Relaxed point defects in HfErN2 (I41/amd)

Each is one defect in a periodic cell, named by the atoms that it adds and removes. Nearby atoms may have rearranged, and its site needn't be the most stable one. Unless it was free, the lattice is the bulk crystal's, which may come from another functional.

One N vacancy (Er16Hf16N31), relaxed in r2SCAN:
63
Lattice="-9.3115 0 0 4.6558 4.6558 9.2926 0 18.623 18.5852" pbc="T T T"
N -6.973 2.336 2.399
N -2.339 2.336 2.399
N -4.656 2.326 4.569
N 0 2.327 4.581
N -6.982 4.656 4.714
Er -4.656 4.656 4.663
N -2.33 4.656 4.714
Er 0 4.656 4.672
N -4.656 4.656 7.027
Hf -2.334 4.656 6.984
N 0 4.656 7.038
Hf 2.334 4.656 6.984
Er -4.656 6.986 6.982
Er 0 6.982 6.976
N -2.317 4.656 9.219
N 2.317 4.656 9.219
Hf -4.656 4.656 9.265
Hf 0 4.656 9.283
N -4.656 7.001 9.336
Er -2.339 6.978 9.309
Er 2.339 6.978 9.309
N 0 6.986 9.361
Hf 0 6.989 11.617
Hf -4.656 7.113 11.605
N -4.656 9.312 11.556
Er -2.309 9.312 11.615
N 0 9.312 11.557
Er 2.309 9.312 11.615
Hf -4.656 11.51 11.605
Hf 0 11.634 11.617
N -6.994 11.631 11.691
N -2.317 11.631 11.691
Hf -6.96 11.648 13.925
N -4.656 11.64 13.874
Hf -2.351 11.648 13.925
N 0 11.641 13.862
Er 0 13.967 13.948
N -6.982 13.967 14.001
Er -4.656 13.967 13.996
N -2.329 13.967 14.001
N -2.328 11.639 16.197
N 2.328 11.639 16.197
N -4.656 13.967 16.322
Hf -2.329 13.967 16.264
N 0 13.967 16.311
Hf 2.329 13.967 16.264
Er -4.656 16.297 16.269
Er 0 16.292 16.274
N -2.335 13.967 18.513
N 2.335 13.967 18.513
Hf -4.656 13.967 18.568
Hf 0 13.967 18.572
Er -2.317 16.3 18.602
N 0 16.278 18.629
Er 2.317 16.3 18.602
N -4.656 16.293 18.653
N -4.656 18.623 20.847
Er -6.973 18.623 20.901
Er -2.339 18.623 20.901
Hf -2.305 20.942 23.218
Hf 2.305 20.942 23.218
N -2.328 20.951 25.489
N 2.328 20.951 25.489
